Relaxed surfaces of Zr2RhB5 (R-3m)

Miller indices refer to the conventional cell with roughly a = 3.1 Å, c = 57.5 Å. A slab's termination, or an adsorbate's site, needn't be the most stable one. Unless it was free, the lattice is the bulk crystal's, which may come from another functional.

A (0001) slab (10 B, 2 Rh and 4 Zr atoms), relaxed in r2SCAN:
16
Lattice="3.1742 0 0 -1.5871 2.749 0 0 0 31.6899" pbc="T T F"
Rh 0 0 7.569
B 1.587 0.916 8.691
B 0 1.833 8.692
Zr 0 0 10.526
B 1.587 0.916 12.291
B 0 1.833 12.291
Zr 0 0 14.068
B 1.587 0.916 15.845
B 0 1.833 15.845
Zr 0 0 17.622
B 1.587 0.916 19.399
B 0 1.833 19.399
Zr 0 0 21.164
B 1.587 0.916 22.998
B 0 1.833 22.999
Rh 0 0 24.121
